Relaxed point defects in BaCN2 (R-3c)

Each is one defect in a periodic cell, named by the atoms that it adds and removes. Nearby atoms may have rearranged, and its site needn't be the most stable one. Unless it was free, the lattice is the bulk crystal's, which may come from another functional.

One N vacancy (Ba12C12N23, charge -3), loosely relaxed in r2SCAN:
47
Lattice="-7.4408 -4.296 5.0142 0 8.5919 5.0142 -7.4408 4.296 -5.0142" pbc="T T T"
N -6.32 7.44 -2.015
N -8.613 1.086 -0.637
N -4.11 4.8 -0.462
N -9.402 7.166 0.18
C -9.114 1.334 0.464
Ba -6.026 1.798 0.597
C -4.043 4.245 0.638
Ba -5.963 6.718 0.603
N -3.391 0.604 0.75
Ba -10.313 4.248 0.692
N -6.42 9.534 0.815
N -12.664 2.613 0.855
C -8.97 7.267 1.277
N -9.573 1.629 1.573
N -4.033 3.685 1.74
Ba -8.975 10.484 1.741
Ba -11.964 -0.022 1.839
Ba -1.414 2.529 1.775
C -3.371 0.095 1.874
C -13.193 2.902 1.93
C -5.857 9.9 1.854
N -5.317 10.301 2.887
N -3.269 -0.415 2.993
C -1.685 5.65 2.994
C -9.125 -1.42 3.089
Ba -13.406 5.985 3.129
C -11.519 8.628 3.088
Ba -3.018 8.587 3.102
Ba -5.934 -1.673 3.188
N -6.26 1.155 3.33
N -10.797 4.85 3.34
N -5.394 6.936 3.338
N -2.258 5.965 4.041
N -11.534 7.971 4.132
N -8.581 -1.108 4.153
Ba -8.905 1.744 4.285
C -5.678 1.428 4.383
C -10.829 4.235 4.408
Ba -4.58 4.358 4.385
Ba -8.933 6.828 4.39
C -5.853 7.254 4.438
N -5.109 1.746 5.433
N -10.803 3.61 5.472
N -6.354 7.521 5.534
N -8.527 1.067 6.968
N -9.654 6.829 7.044
N -4.113 4.998 7.061

One N vacancy (Ba12C12N23, charge +1), loosely relaxed in r2SCAN:
47
Lattice="-7.4408 -4.296 5.0142 0 8.5919 5.0142 -7.4408 4.296 -5.0142" pbc="T T T"
N -10.517 3.947 -2.064
N -6.378 7.257 -2.103
N -8.599 1.215 -0.563
N -4.202 4.755 -0.433
N -9.193 6.937 -0.012
Ba -5.861 6.833 0.532
C -9.067 1.449 0.556
Ba -5.954 1.707 0.608
N -3.301 0.651 0.707
Ba -10.459 4.198 0.65
C -4.17 4.243 0.69
N -12.657 2.488 0.784
N -6.47 9.599 0.778
C -8.989 7.227 1.109
N -9.509 1.724 1.675
C -3.221 0.142 1.825
C -13.235 2.74 1.844
N -4.19 3.721 1.809
C -5.938 9.99 1.824
Ba -9.026 10.395 1.803
Ba -11.789 -0.031 1.875
Ba -1.571 2.673 1.89
N -11.591 9.286 2.121
N -5.432 10.402 2.874
C -9.036 -1.553 3.131
Ba -5.871 -1.523 3.143
Ba -13.296 5.823 3.106
C -1.654 5.781 3.092
Ba -3.222 8.599 3.064
C -11.641 8.611 3.157
N -6.325 1.28 3.334
N -10.548 4.885 3.296
N -5.611 6.748 3.255
N -2.251 6.108 4.125
N -8.501 -1.265 4.208
N -11.71 7.936 4.189
C -5.724 1.532 4.384
Ba -8.967 1.566 4.365
C -10.65 4.251 4.353
Ba -9.015 7.015 4.377
C -5.97 7.132 4.374
Ba -4.459 4.403 4.456
N -5.132 1.812 5.435
N -10.725 3.614 5.407
N -6.373 7.469 5.488
N -8.49 1.178 7.074
N -9.558 6.731 7.067

One N vacancy (Ba12C12N23, charge -1), loosely relaxed in r2SCAN:
47
Lattice="-7.4408 -4.296 5.0142 0 8.5919 5.0142 -7.4408 4.296 -5.0142" pbc="T T T"
N -6.341 7.393 -2.074
N -8.623 1.097 -0.572
N -4.108 4.802 -0.438
N -9.378 7.056 -0.067
C -9.103 1.365 0.534
Ba -5.991 1.745 0.62
Ba -5.888 6.782 0.562
Ba -10.388 4.216 0.666
C -4.093 4.257 0.67
N -3.334 0.637 0.752
N -12.68 2.531 0.804
N -6.433 9.579 0.815
C -8.987 7.239 1.027
N -9.55 1.671 1.643
N -4.126 3.71 1.777
Ba -8.991 10.437 1.804
Ba -11.878 -0.037 1.878
C -3.302 0.104 1.862
Ba -1.514 2.612 1.854
C -13.223 2.83 1.871
C -5.88 9.947 1.86
N -1.114 5.415 2.035
N -11.521 9.248 2.097
N -5.355 10.341 2.905
N -3.209 -0.424 2.976
Ba -5.9 -1.641 3.147
C -9.076 -1.468 3.11
C -1.687 5.727 3.083
Ba -13.366 5.927 3.127
C -11.563 8.599 3.149
Ba -3.091 8.612 3.091
N -6.278 1.166 3.33
N -10.725 4.888 3.3
N -5.449 6.883 3.266
N -2.242 6.06 4.136
N -8.547 -1.185 4.189
N -11.629 7.952 4.199
C -5.709 1.454 4.387
Ba -8.911 1.671 4.35
C -10.753 4.271 4.37
Ba -4.537 4.395 4.419
Ba -8.976 6.891 4.359
C -5.881 7.207 4.376
N -5.154 1.773 5.446
N -10.745 3.653 5.437
N -6.346 7.479 5.484
N -9.591 6.81 7.045

One Ba vacancy (Ba11C12N24, charge -2), loosely relaxed in r2SCAN:
47
Lattice="-7.4408 -4.296 5.0142 0 8.5919 5.0142 -7.4408 4.296 -5.0142" pbc="T T T"
N -10.583 3.907 -1.978
N -6.337 7.393 -2.042
N -8.636 1.301 -0.499
N -9.379 6.85 -0.328
N -4.51 4.778 -0.132
Ba -5.882 1.628 0.598
C -8.835 1.876 0.574
Ba -6.054 6.954 0.621
N -3.152 0.394 0.699
Ba -10.59 4.488 0.683
N -12.743 2.813 0.751
C -9.036 7.202 0.807
N -6.344 9.796 0.769
C -4.26 4.118 0.871
N -8.943 2.472 1.648
Ba -8.901 10.359 1.842
C -3.181 0.001 1.867
Ba -1.456 2.522 1.916
C -13.237 2.94 1.866
N -4.057 3.392 1.859
N -8.638 7.517 1.93
C -5.788 9.95 1.867
C -11.694 8.759 2.9
C -1.6 5.674 2.952
N -5.279 10.075 2.976
Ba -5.881 -1.63 3.123
Ba -13.492 5.94 3.132
Ba -3.13 8.389 3.056
C -8.82 -1.898 3.172
N -5.391 6.587 3.31
N -6.444 1.09 3.387
N -10.804 5.055 3.404
N -11.936 8.095 3.902
N -1.94 6.022 4.088
N -8.66 -1.307 4.243
Ba -9.328 1.402 4.17
C -5.918 7.056 4.329
C -5.93 1.532 4.416
C -10.816 4.296 4.377
Ba -4.277 4.296 4.402
Ba -9.31 7.185 4.596
N -5.407 1.994 5.441
N -10.813 3.537 5.351
N -6.435 7.505 5.354
N -8.65 1.068 6.839
N -4.055 5.189 6.924
N -8.882 6.082 7.116

One interstitial N atom (Ba12C12N25, charge +1), loosely relaxed in r2SCAN:
49
Lattice="-7.4408 -4.296 5.0142 0 8.5919 5.0142 -7.4408 4.296 -5.0142" pbc="T T T"
N -6.325 7.082 -1.868
N -9.649 6.864 -0.624
N -3.932 4.486 -0.529
N -8.61 1.54 -0.444
C -8.9 7.008 0.299
C -4.07 4.041 0.611
Ba -5.97 1.607 0.663
C -9.158 1.701 0.651
Ba -10.631 4.349 0.721
Ba -5.481 6.502 0.727
N -3.285 0.587 0.766
N -12.887 2.642 0.842
N -6.771 8.991 1.215
N -8.12 6.984 1.306
N -9.7 1.9 1.743
Ba -1.466 2.6 1.686
Ba -11.866 0.07 1.825
N -4.282 3.666 1.766
C -3.373 0.149 1.917
Ba -9.087 10.657 1.869
C -13.31 2.735 1.997
N -1.155 5.288 2.009
N -7.875 8.273 1.958
C -6.076 9.689 2.029
N -11.407 9.228 2.113
N -5.45 10.412 2.764
C -9.099 -1.506 2.901
Ba -5.879 -1.647 3.136
N -3.381 -0.332 3.05
C -1.563 5.746 3.081
C -11.77 8.606 3.119
Ba -2.979 8.697 3.097
Ba -13.483 5.691 3.29
N -6.318 1.235 3.383
N -10.705 5.042 3.396
N -5.099 6.872 3.43
N -8.51 -1.429 3.987
N -12.143 8.022 4.143
N -1.889 6.229 4.168
Ba -9.028 7.253 4.175
Ba -8.916 1.565 4.349
C -10.65 4.343 4.413
Ba -4.341 4.352 4.431
C -5.771 7.158 4.426
C -5.854 1.551 4.485
N -10.593 3.637 5.428
N -6.444 7.416 5.432
N -5.417 1.896 5.591
N -9.699 6.935 6.849

One interstitial N atom (Ba12C12N25, charge +3), loosely relaxed in r2SCAN:
49
Lattice="-7.4408 -4.296 5.0142 0 8.5919 5.0142 -7.4408 4.296 -5.0142" pbc="T T T"
N -6.328 7.16 -1.935
N -8.537 1.544 -0.65
N -3.993 4.52 -0.55
N -9.374 6.919 -0.548
C -9.053 1.573 0.473
C -8.866 7.233 0.465
C -4.044 4.065 0.595
Ba -10.464 4.216 0.642
Ba -5.585 6.405 0.57
N -3.263 0.636 0.661
Ba -5.964 1.654 0.705
N -12.761 2.646 0.835
N -6.997 8.905 1.431
N -9.544 1.647 1.603
Ba -1.454 2.674 1.664
N -8.521 7.285 1.734
Ba -11.852 0.1 1.819
C -3.38 0.271 1.833
N -4.19 3.674 1.754
Ba -9.362 10.735 1.842
C -13.251 2.774 1.959
N -11.577 9.255 2.098
C -6.176 9.668 2.125
N -7.641 8.076 2.266
N -5.453 10.416 2.673
N -3.413 -0.163 2.987
Ba -13.299 5.755 3.029
Ba -3 8.484 3.05
C -9.146 -1.52 3.076
C -1.559 5.71 3.095
C -11.726 8.593 3.133
Ba -5.931 -1.552 3.155
N -10.536 4.923 3.315
N -5.366 6.846 3.283
N -6.337 1.344 3.382
N -8.483 -1.209 4.067
N -2.062 6.012 4.184
N -11.897 7.939 4.168
Ba -8.935 1.621 4.301
C -10.696 4.273 4.35
C -5.718 1.561 4.426
Ba -4.439 4.368 4.385
C -5.881 7.167 4.366
Ba -9.134 7.097 4.552
N -10.833 3.62 5.393
N -6.41 7.461 5.436
N -5.103 1.824 5.469
N -8.477 1.152 7.022
N -9.798 6.731 7.097

One interstitial N atom (Ba12C12N25, charge -1), relaxed in r2SCAN:
49
Lattice="-7.4408 -4.296 5.0142 0 8.5919 5.0142 -7.4408 4.296 -5.0142" pbc="T T T"
N -10.722 3.679 -1.957
N -6.39 7.457 -2.003
N -5.236 1.819 -1.927
N -8.532 1.196 -0.511
N -4.263 4.927 -0.528
N -9.635 6.837 -0.48
C -4.234 4.325 0.55
C -9.061 1.481 0.566
C -8.962 6.871 0.602
Ba -5.953 1.634 0.69
Ba -10.507 4.375 0.719
Ba -5.89 7.034 0.705
N -3.252 0.577 0.898
N -12.836 2.442 0.868
N -6.296 10.124 0.88
N -8.325 6.024 1.507
N -4.231 3.731 1.634
N -8.421 7.687 1.564
N -9.558 1.795 1.653
Ba -11.773 -0.032 1.791
Ba -9.011 10.317 1.845
Ba -1.571 2.664 1.932
C -13.317 2.814 1.946
C -3.286 -0.012 1.983
C -5.772 10.233 1.99
C -9.081 -1.508 3.028
C -11.642 8.652 3.034
C -1.588 5.813 3.077
Ba -5.912 -1.605 3.176
Ba -13.411 5.946 3.178
Ba -3.043 8.673 3.197
N -6.381 1.207 3.386
N -10.877 4.865 3.427
N -5.233 6.869 3.398
N -11.63 8.032 4.101
N -8.611 -1.297 4.155
N -2.019 6.205 4.166
Ba -8.954 6.923 4.166
Ba -9.054 1.602 4.354
Ba -4.289 4.294 4.353
C -5.851 1.517 4.46
C -10.721 4.279 4.5
C -5.798 7.156 4.458
N -5.336 1.859 5.526
N -6.389 7.42 5.509
N -10.539 3.68 5.566
N -9.546 6.819 6.932
N -8.554 1.154 7.014
N -4.25 4.989 6.989

One interstitial N atom (Ba12C12N25, charge +2, atomic moments summing to 0.7 μB), loosely relaxed in r2SCAN:
49
Lattice="-7.4408 -4.296 5.0142 0 8.5919 5.0142 -7.4408 4.296 -5.0142" pbc="T T T"
N -6.337 7.077 -1.895
N -9.531 6.974 -0.643
N -8.632 1.443 -0.476
N -3.889 4.467 -0.525
C -8.863 7.138 0.326
C -9.143 1.666 0.628
C -4.079 4.019 0.607
N -3.317 0.609 0.724
Ba -5.999 1.566 0.688
Ba -10.576 4.391 0.695
Ba -5.491 6.434 0.665
N -12.823 2.723 0.841
N -6.848 8.899 1.273
N -8.268 7.067 1.462
Ba -1.488 2.617 1.64
N -9.638 1.92 1.73
Ba -11.855 0.156 1.825
N -4.349 3.653 1.755
C -3.365 0.192 1.884
Ba -9.18 10.694 1.927
C -13.289 2.774 1.982
N -1.168 5.337 2.03
C -6.155 9.711 2.014
N -7.677 8.121 2.108
N -11.369 9.173 2.116
N -5.541 10.495 2.661
C -9.112 -1.516 2.956
N -3.332 -0.271 3.027
Ba -5.861 -1.652 3.144
C -1.564 5.745 3.125
C -11.732 8.579 3.139
Ba -2.945 8.629 3.083
Ba -13.439 5.727 3.161
N -6.312 1.186 3.363
N -10.709 5.013 3.377
N -5.142 6.912 3.356
N -8.462 -1.407 3.999
N -1.9 6.187 4.228
N -12.103 8.013 4.171
Ba -8.897 1.567 4.345
Ba -9.112 7.172 4.348
C -5.811 1.541 4.434
C -10.696 4.313 4.393
Ba -4.36 4.393 4.414
C -5.791 7.145 4.383
N -10.669 3.612 5.412
N -6.438 7.345 5.416
N -5.341 1.926 5.515
N -9.771 6.903 6.941

One interstitial C atom (Ba12C13N24, charge +2), loosely relaxed in r2SCAN:
49
Lattice="-7.4408 -4.296 5.0142 0 8.5919 5.0142 -7.4408 4.296 -5.0142" pbc="T T T"
N -6.456 7.021 -2.02
N -8.615 1.053 -0.399
N -9.643 6.913 -0.363
N -4.085 4.771 -0.343
Ba -5.915 1.431 0.59
Ba -10.541 4.449 0.552
C -8.962 7.251 0.61
C -8.98 1.592 0.653
C -4.252 4.166 0.721
Ba -5.699 6.808 0.678
N -3.327 0.443 0.761
N -12.704 2.698 0.832
N -6.582 11.469 0.781
N -8.278 7.571 1.594
N -9.329 2.132 1.708
C -5.812 10.878 1.666
C -3.369 -0.145 1.845
N -4.465 3.579 1.785
Ba -1.7 2.494 1.911
C -13.318 2.713 1.902
Ba -8.969 10.299 1.948
N -9.544 -1.637 1.995
Ba -11.491 0.416 2.021
N -1.334 5.295 2.072
N -11.441 8.785 2.35
N -5.318 10.337 2.595
Ba -13.577 5.58 2.802
N -3.356 -0.728 2.935
C -9.095 -1.434 3.13
Ba -2.778 8.558 3.095
Ba -6.068 -1.798 3.199
N -6.332 0.941 3.204
C -1.721 5.643 3.195
N -10.866 5.075 3.26
N -5.101 7.038 3.3
C -11.848 8.365 3.377
C -5.912 1.444 4.241
N -8.626 -1.277 4.261
C -10.757 4.416 4.302
N -2.083 6.025 4.305
Ba -8.885 6.891 4.339
Ba -4.385 4.361 4.412
C -5.692 7.042 4.38
Ba -8.879 1.632 4.455
N -12.257 7.88 4.506
C -13.647 7.837 4.668
N -5.573 1.971 5.311
N -10.62 3.778 5.354
N -6.282 6.978 5.466

One interstitial C atom (Ba12C13N24, charge +1, atomic moments summing to 0.5 μB), loosely relaxed in r2SCAN:
49
Lattice="-7.4408 -4.296 5.0142 0 8.5919 5.0142 -7.4408 4.296 -5.0142" pbc="T T T"
N -10.791 3.533 -2.001
N -6.429 7.278 -1.829
N -8.479 1.179 -0.415
N -9.543 6.817 -0.358
N -4.276 4.819 -0.293
C -9.043 1.575 0.615
Ba -10.584 4.438 0.614
C -8.911 7.199 0.632
Ba -5.878 1.329 0.694
C -4.28 4.132 0.736
N -6.476 11.574 0.687
N -3.26 0.35 0.81
Ba -5.65 7.067 0.804
N -12.861 2.862 0.937
C -5.808 10.67 1.314
N -9.586 1.983 1.646
N -8.278 7.567 1.631
N -4.314 3.444 1.76
C -3.337 -0.202 1.914
Ba -1.582 2.431 1.912
Ba -8.854 10.336 1.885
N -9.809 -1.527 2.009
Ba -11.862 0.4 2.014
N -1.276 5.218 1.991
C -13.364 2.939 2.06
N -5.371 9.832 2.064
N -11.283 8.873 2.19
Ba -13.559 5.844 2.904
C -9.261 -1.45 3.111
C -1.637 5.61 3.106
Ba -2.823 8.577 3.143
C -11.703 8.482 3.241
Ba -6.08 -1.905 3.328
N -6.416 0.923 3.284
N -10.887 5.048 3.325
N -5.089 6.863 3.477
N -8.719 -1.426 4.222
N -1.946 6.034 4.22
C -5.94 1.446 4.293
C -10.642 4.387 4.341
Ba -8.976 1.487 4.382
Ba -4.247 4.305 4.402
Ba -9.023 7.006 4.379
N -12.135 8.036 4.352
C -5.753 6.969 4.511
C -13.591 8.164 4.641
N -5.514 1.982 5.323
N -10.369 3.754 5.369
N -6.417 7.046 5.554

N in place of one C atom (Ba12C11N25, charge +1), relaxed in r2SCAN:
48
Lattice="-7.4408 -4.296 5.0142 0 8.5919 5.0142 -7.4408 4.296 -5.0142" pbc="T T T"
N -10.658 3.68 -2.12
N -5.33 1.806 -2.02
N -8.605 1.261 -0.472
N -9.578 6.703 -0.491
N -4.2 4.859 -0.445
C -9.106 1.527 0.625
Ba -6.038 1.699 0.643
C -4.181 4.25 0.629
Ba -5.873 6.916 0.597
C -9.058 7.018 0.585
Ba -10.582 4.305 0.718
N -12.771 2.486 0.768
N -6.3 9.748 0.817
N -3.218 0.612 0.872
N -9.573 1.832 1.725
N -4.197 3.642 1.706
N -8.529 7.297 1.665
Ba -8.894 10.071 1.848
Ba -11.813 0.006 1.881
N -3.227 -0.002 1.883
C -13.241 2.828 1.859
Ba -1.447 2.811 1.911
C -5.803 10.059 1.905
N -13.734 3.143 2.946
Ba -3.134 8.584 3.045
Ba -6.043 -1.694 3.131
C -9.099 -1.531 3.137
Ba -13.321 5.969 3.149
C -11.617 8.634 3.128
C -1.622 5.872 3.178
N -6.303 1.101 3.307
N -10.649 4.927 3.329
N -5.334 6.766 3.309
N -8.601 -1.267 4.235
N -11.636 8.026 4.202
N -2.142 6.184 4.254
C -5.811 1.449 4.387
Ba -8.976 1.612 4.396
C -10.667 4.298 4.391
Ba -4.353 4.287 4.387
Ba -8.976 6.98 4.38
C -5.804 7.142 4.387
N -5.34 1.823 5.464
N -10.648 3.669 5.452
N -6.293 7.493 5.467
N -9.563 6.758 7.049
N -8.534 1.296 7.112
N -4.192 4.947 7.066

C in place of one N atom (Ba12C13N23, charge -1), loosely relaxed in r2SCAN:
48
Lattice="-7.4408 -4.296 5.0142 0 8.5919 5.0142 -7.4408 4.296 -5.0142" pbc="T T T"
N -5.321 1.847 -2.015
N -10.629 3.653 -2.026
N -6.334 7.4 -2.031
N -9.565 6.767 -0.692
N -8.515 1.187 -0.452
N -4.224 4.911 -0.498
C -9.1 7.036 0.457
C -9.048 1.503 0.614
C -4.216 4.314 0.583
Ba -5.905 1.63 0.652
Ba -10.403 4.443 0.667
Ba -5.99 6.943 0.675
N -3.224 0.59 0.847
N -12.734 2.504 0.827
N -6.334 9.811 0.838
N -9.554 1.84 1.689
N -4.242 3.721 1.665
C -8.656 7.217 1.659
Ba -11.797 0.032 1.846
Ba -1.506 2.68 1.817
C -3.216 -0.025 1.921
C -13.241 2.82 1.908
Ba -9.005 10.059 1.878
C -5.82 10.109 1.919
C -9.068 -1.479 3.084
C -1.569 5.815 3.105
C -11.714 8.602 3.12
Ba -5.842 -1.55 3.167
Ba -13.35 5.91 3.157
Ba -3.11 8.605 3.166
N -6.355 1.287 3.348
N -10.748 4.82 3.391
N -5.266 6.766 3.376
N -8.487 -1.169 4.129
N -2.035 6.162 4.195
N -11.662 7.99 4.192
C -5.815 1.533 4.431
Ba -9.018 1.655 4.371
Ba -4.216 4.24 4.384
Ba -8.986 6.905 4.36
C -5.806 7.094 4.437
C -10.719 4.244 4.48
N -5.284 1.814 5.508
N -6.36 7.406 5.496
N -10.647 3.656 5.564
N -8.513 1.204 7.034
N -4.365 4.921 7.069
N -9.643 6.773 7.061
